Relaxed structures: P63/mmc Nd(0001) on Pnma TiSi(110)

12 cells of Nd(0001) on 4 of TiSi(110), with [11-20] along [1-10]; the film is strained by +4.0% and +0.8% in the plane and −3.0% along its normal. The learned potential PET-MAD placed the film on the substrate, for up to three pairs of terminations. DFT then relaxed up to 6 Å on each side of the interface, with the rest of the substrate held and the rest of the film rigid, and the same atoms of each slab alone.

The interface (Nd48Si64Ti64), relaxed in r2SCAN+rVV10:
176
Lattice="0 7.4433 0 -19.9523 0 0 0 0 35.84" pbc="T T F"
Ti -18.006 5.649 6.801
Ti -13.018 5.649 6.801
Ti -8.03 5.649 6.801
Ti -3.042 5.649 6.801
Si -15.513 4.837 6.872
Si -10.524 4.837 6.872
Si -5.536 4.837 6.872
Si -0.548 4.837 6.872
Si -18.17 0.673 7.096
Si -13.182 0.673 7.096
Si -8.194 0.673 7.096
Si -3.206 0.673 7.096
Ti -15.587 7.326 7.75
Ti -10.599 7.326 7.75
Ti -5.611 7.326 7.75
Ti -0.623 7.326 7.75
Ti -19.315 2.788 8.177
Ti -14.327 2.788 8.177
Ti -9.339 2.788 8.177
Ti -4.351 2.788 8.177
Si -16.77 2.088 8.347
Si -11.782 2.088 8.347
Si -6.794 2.088 8.347
Si -1.806 2.088 8.347
Si -19.27 5.229 8.86
Si -14.282 5.229 8.86
Si -9.294 5.229 8.86
Si -4.306 5.229 8.86
Ti -16.836 4.489 9.234
Ti -11.848 4.489 9.234
Ti -6.86 4.489 9.234
Ti -1.872 4.489 9.234
Ti -18.102 7.371 9.679
Ti -13.114 7.371 9.679
Ti -8.126 7.371 9.679
Ti -3.138 7.371 9.679
Si -15.71 6.614 10.142
Si -10.722 6.614 10.142
Si -5.734 6.614 10.142
Si -0.746 6.614 10.142
Si -18.149 2.362 10.375
Si -13.161 2.362 10.375
Si -8.173 2.362 10.375
Si -3.185 2.362 10.375
Ti -15.598 1.622 10.78
Ti -10.61 1.622 10.78
Ti -5.622 1.622 10.78
Ti -0.634 1.622 10.78
Ti -19.317 4.475 11.286
Ti -14.329 4.475 11.286
Ti -9.341 4.475 11.286
Ti -4.353 4.475 11.286
Si -16.738 3.738 11.683
Si -11.75 3.738 11.683
Si -6.762 3.738 11.683
Si -1.774 3.738 11.683
Si -19.23 6.939 11.953
Si -14.242 6.939 11.953
Si -9.254 6.939 11.953
Si -4.266 6.939 11.953
Ti -16.819 6.191 12.37
Ti -11.831 6.191 12.37
Ti -6.843 6.191 12.37
Ti -1.855 6.191 12.37
Ti -18.098 1.627 12.84
Ti -13.11 1.627 12.84
Ti -8.121 1.627 12.84
Ti -3.133 1.627 12.84
Si -15.69 0.87 13.26
Si -10.687 0.869 13.271
Si -5.71 0.874 13.261
Si -0.711 0.867 13.277
Si -13.182 4.1 13.539
Si -3.206 4.11 13.531
Si -18.178 4.088 13.564
Si -8.205 4.09 13.562
Ti -15.597 3.362 13.917
Ti -5.621 3.369 13.913
Ti -10.615 3.335 13.953
Ti -0.639 3.34 13.954
Ti -14.328 6.218 14.44
Ti -19.317 6.217 14.471
Ti -9.346 6.224 14.459
Ti -4.351 6.228 14.452
Si -16.773 5.491 14.846
Si -6.802 5.506 14.836
Si -11.758 5.464 14.853
Si -1.792 5.477 14.854
Si -19.195 1.24 15.133
Si -14.21 1.246 15.062
Si -9.225 1.248 15.133
Si -4.236 1.255 15.071
Ti -16.789 0.476 15.622
Ti -11.821 0.466 15.59
Ti -6.816 0.508 15.612
Ti -1.841 0.473 15.607
Ti -3.078 3.365 15.94
Ti -13.07 3.36 15.974
Ti -18.081 3.401 16.063
Ti -8.109 3.416 16.064
Si -15.62 2.653 16.323
Si -5.633 2.688 16.324
Si -10.661 2.614 16.407
Si -0.67 2.614 16.404
Si -13.181 5.795 16.784
Si -3.215 5.787 16.822
Si -8.17 5.868 16.834
Si -18.125 5.844 16.878
Ti -15.61 5.109 17.016
Ti -5.651 5.154 17.005
Ti -10.605 5.048 17.091
Ti -0.615 5.052 17.066
Ti -14.281 0.599 17.447
Ti -4.303 0.654 17.474
Ti -19.309 0.53 17.582
Ti -9.341 0.534 17.58
Si -4.257 3.237 18.236
Si -1.769 7.03 18.201
Si -11.747 7.055 18.165
Si -14.288 3.083 18.262
Si -16.611 7.231 18.304
Si -6.676 7.303 18.251
Ti -16.862 2.332 18.408
Ti -6.833 2.419 18.436
Si -9.399 2.982 18.434
Ti -11.924 2.076 18.484
Ti -1.957 2.095 18.456
Si -19.415 3.009 18.465
Nd -8.085 5.174 19.82
Nd -14.182 5.563 19.794
Nd -18.007 5.135 19.946
Nd -4.511 5.757 19.901
Nd -1.466 4.251 20.589
Nd -8.274 1.268 20.704
Nd -18.35 1.442 20.735
Nd -14.552 1.653 20.772
Nd -4.602 1.903 20.753
Nd -11.22 3.818 20.759
Nd -1.542 0.343 21.004
Nd -11.327 7.431 21.043
Nd -6.369 3.815 23.127
Nd -16.295 6.334 23.255
Nd -6.276 0.072 23.428
Nd -16.382 2.75 23.442
Nd -13.12 4.437 23.376
Nd -9.492 5.823 23.445
Nd -3.113 5.766 23.449
Nd -19.642 3.685 23.483
Nd -19.594 7.225 23.588
Nd -2.995 2.107 23.724
Nd -9.812 2.213 23.658
Nd -13.372 0.667 23.855
Nd -17.546 0.501 26.476
Nd -10.895 0.501 26.476
Nd -4.245 0.501 26.476
Nd -14.221 2.362 26.476
Nd -7.57 2.362 26.476
Nd -0.919 2.362 26.476
Nd -17.546 4.223 26.476
Nd -10.895 4.223 26.476
Nd -4.245 4.223 26.476
Nd -14.221 6.084 26.476
Nd -7.57 6.084 26.476
Nd -0.919 6.084 26.476
Nd -19.775 0.509 29.217
Nd -13.124 0.509 29.217
Nd -6.473 0.509 29.217
Nd -16.449 2.37 29.217
Nd -9.799 2.37 29.217
Nd -3.148 2.37 29.217
Nd -19.775 4.231 29.217
Nd -13.124 4.231 29.217
Nd -6.473 4.231 29.217
Nd -16.449 6.091 29.217
Nd -9.799 6.091 29.217
Nd -3.148 6.091 29.217

The strained slab of P63/mmc Nd(0001) alone (Nd48), relaxed in r2SCAN+rVV10:
48
Lattice="0 7.4433 0 -19.9523 0 0 0 0 21.6" pbc="T T F"
Nd -14.174 2.275 6.394
Nd -7.541 2.27 6.381
Nd -0.865 2.286 6.385
Nd -14.171 6.013 6.392
Nd -7.542 6.019 6.38
Nd -0.866 6.002 6.389
Nd -17.358 0.419 6.469
Nd -10.724 0.419 6.485
Nd -4.087 0.416 6.489
Nd -17.377 4.138 6.477
Nd -10.713 4.142 6.479
Nd -4.043 4.138 6.472
Nd -19.681 0.42 9.198
Nd -13.05 0.421 9.218
Nd -6.394 0.424 9.219
Nd -19.703 4.141 9.213
Nd -13.051 4.143 9.205
Nd -6.388 4.146 9.181
Nd -16.333 2.274 9.289
Nd -9.677 2.28 9.293
Nd -3.025 2.269 9.291
Nd -16.332 5.997 9.288
Nd -9.677 5.998 9.293
Nd -3.025 6.001 9.293
Nd -17.527 0.459 12.353
Nd -10.877 0.459 12.353
Nd -4.226 0.459 12.353
Nd -14.202 2.32 12.353
Nd -7.551 2.32 12.353
Nd -0.9 2.32 12.353
Nd -17.527 4.181 12.353
Nd -10.877 4.181 12.353
Nd -4.226 4.181 12.353
Nd -14.202 6.041 12.353
Nd -7.551 6.041 12.353
Nd -0.9 6.041 12.353
Nd -19.756 0.466 15.095
Nd -13.105 0.466 15.095
Nd -6.455 0.466 15.095
Nd -16.431 2.327 15.095
Nd -9.78 2.327 15.095
Nd -3.129 2.327 15.095
Nd -19.756 4.188 15.095
Nd -13.105 4.188 15.095
Nd -6.455 4.188 15.095
Nd -16.431 6.049 15.095
Nd -9.78 6.049 15.095
Nd -3.129 6.049 15.095

The interface (Nd48Si64Ti64), relaxed in r2SCAN+rVV10:
176
Lattice="0 7.4433 0 -19.9523 0 0 0 0 35.84" pbc="T T F"
Si -18.117 0.611 6.573
Si -13.129 0.611 6.573
Si -8.141 0.611 6.573
Si -3.153 0.611 6.573
Ti -15.603 0.014 7.19
Ti -10.615 0.014 7.19
Ti -5.627 0.014 7.19
Ti -0.639 0.014 7.19
Ti -19.35 2.746 7.69
Ti -14.362 2.746 7.69
Ti -9.374 2.746 7.69
Ti -4.386 2.746 7.69
Si -16.819 2.145 7.773
Si -11.831 2.145 7.773
Si -6.843 2.145 7.773
Si -1.855 2.145 7.773
Si -19.319 5.261 8.044
Si -14.331 5.261 8.044
Si -9.343 5.261 8.044
Si -4.355 5.261 8.044
Ti -16.861 4.509 8.702
Ti -11.873 4.509 8.702
Ti -6.884 4.509 8.702
Ti -1.896 4.509 8.702
Ti -18.1 7.362 9.101
Ti -13.111 7.362 9.101
Ti -8.123 7.362 9.101
Ti -3.135 7.362 9.101
Si -15.684 6.593 9.52
Si -10.696 6.593 9.52
Si -5.708 6.593 9.52
Si -0.72 6.593 9.52
Si -18.137 2.371 9.824
Si -13.149 2.371 9.824
Si -8.161 2.371 9.824
Si -3.172 2.371 9.824
Ti -15.592 1.622 10.198
Ti -10.604 1.622 10.198
Ti -5.616 1.622 10.198
Ti -0.628 1.622 10.198
Ti -19.307 4.509 10.64
Ti -14.319 4.509 10.64
Ti -9.331 4.509 10.64
Ti -4.343 4.509 10.64
Si -16.72 3.751 11.106
Si -11.732 3.751 11.106
Si -6.744 3.751 11.106
Si -1.756 3.751 11.106
Si -19.227 6.955 11.373
Si -14.239 6.955 11.373
Si -9.251 6.955 11.373
Si -4.263 6.955 11.373
Ti -16.823 6.202 11.793
Ti -11.835 6.202 11.793
Ti -6.847 6.202 11.793
Ti -1.859 6.202 11.793
Ti -18.098 1.627 12.245
Ti -13.11 1.627 12.245
Ti -8.121 1.627 12.245
Ti -3.133 1.627 12.245
Si -15.686 0.879 12.662
Si -10.698 0.879 12.662
Si -5.71 0.879 12.662
Si -0.722 0.879 12.662
Si -18.18 4.101 12.941
Si -13.192 4.101 12.941
Si -8.204 4.101 12.941
Si -3.216 4.101 12.941
Ti -15.604 3.353 13.358
Ti -10.616 3.353 13.358
Ti -5.627 3.353 13.358
Ti -0.639 3.353 13.358
Ti -19.313 6.238 13.812
Ti -14.315 6.24 13.833
Ti -9.341 6.234 13.816
Ti -4.341 6.234 13.829
Si -16.736 5.488 14.242
Si -6.76 5.48 14.243
Si -11.745 5.47 14.262
Si -1.766 5.474 14.26
Si -19.225 1.27 14.521
Si -14.226 1.272 14.502
Si -9.25 1.263 14.522
Si -4.249 1.26 14.508
Ti -16.797 0.526 14.969
Ti -11.823 0.489 14.979
Ti -6.822 0.508 14.975
Ti -1.84 0.492 14.986
Ti -18.092 3.405 15.432
Ti -13.092 3.389 15.449
Ti -8.12 3.394 15.437
Ti -3.116 3.386 15.438
Si -10.674 2.622 15.849
Si -0.7 2.633 15.849
Si -15.644 2.67 15.795
Si -5.678 2.65 15.788
Si -18.169 5.923 16.054
Si -13.176 5.857 16.12
Si -8.194 5.903 16.056
Si -3.2 5.861 16.109
Ti -5.618 5.126 16.501
Ti -15.6 5.15 16.5
Ti -10.599 5.099 16.562
Ti -0.622 5.115 16.561
Ti -14.36 0.535 16.896
Ti -4.386 0.516 16.919
Ti -19.344 0.532 16.953
Ti -9.361 0.514 16.954
Si -11.83 7.204 17.524
Si -1.853 7.202 17.536
Si -6.841 7.218 17.618
Si -16.831 7.262 17.602
Si -19.273 2.9 17.844
Si -14.3 2.908 17.815
Si -4.319 2.889 17.77
Ti -16.829 2.342 17.929
Ti -6.849 2.293 17.93
Si -9.287 2.86 17.865
Ti -11.867 2.232 18.064
Ti -1.887 2.24 18.076
Ti -18.15 5.135 18.344
Ti -8.169 5.1 18.344
Ti -13.095 4.993 18.505
Ti -3.113 4.952 18.452
Si -5.788 4.4 18.918
Si -15.77 4.478 18.928
Si -10.625 4.345 19.052
Si -0.656 4.396 19.061
Nd -14.992 6.973 20.034
Nd -5.04 6.809 20.144
Nd -8.32 0.866 20.209
Nd -18.32 0.984 20.203
Nd -11.245 6.796 20.366
Nd -1.299 6.894 20.416
Nd -4.611 2.587 20.742
Nd -14.63 2.78 20.855
Nd -8.032 4.426 21.049
Nd -18.097 4.574 21.08
Nd -11.396 2.766 21.317
Nd -1.5 3.08 21.439
Nd -13.27 5.611 23.31
Nd -16.479 0.085 23.496
Nd -9.804 0.324 23.613
Nd -3.278 0.557 23.643
Nd -6.652 2.3 23.622
Nd -3.449 4.46 23.648
Nd -6.539 6.131 23.642
Nd -19.546 1.921 23.701
Nd -19.825 5.75 23.711
Nd -13.265 1.799 23.881
Nd -16.481 3.765 23.872
Nd -9.856 4.158 23.885
Nd -14.298 0.291 26.643
Nd -7.647 0.291 26.643
Nd -0.996 0.291 26.643
Nd -17.623 2.152 26.643
Nd -10.972 2.152 26.643
Nd -4.322 2.152 26.643
Nd -14.298 4.013 26.643
Nd -7.647 4.013 26.643
Nd -0.996 4.013 26.643
Nd -17.623 5.874 26.643
Nd -10.972 5.874 26.643
Nd -4.322 5.874 26.643
Nd -18.72 0.299 29.385
Nd -12.069 0.299 29.385
Nd -5.418 0.299 29.385
Nd -15.394 2.16 29.385
Nd -8.743 2.16 29.385
Nd -2.093 2.16 29.385
Nd -18.72 4.021 29.385
Nd -12.069 4.021 29.385
Nd -5.418 4.021 29.385
Nd -15.394 5.881 29.385
Nd -8.743 5.881 29.385
Nd -2.093 5.881 29.385
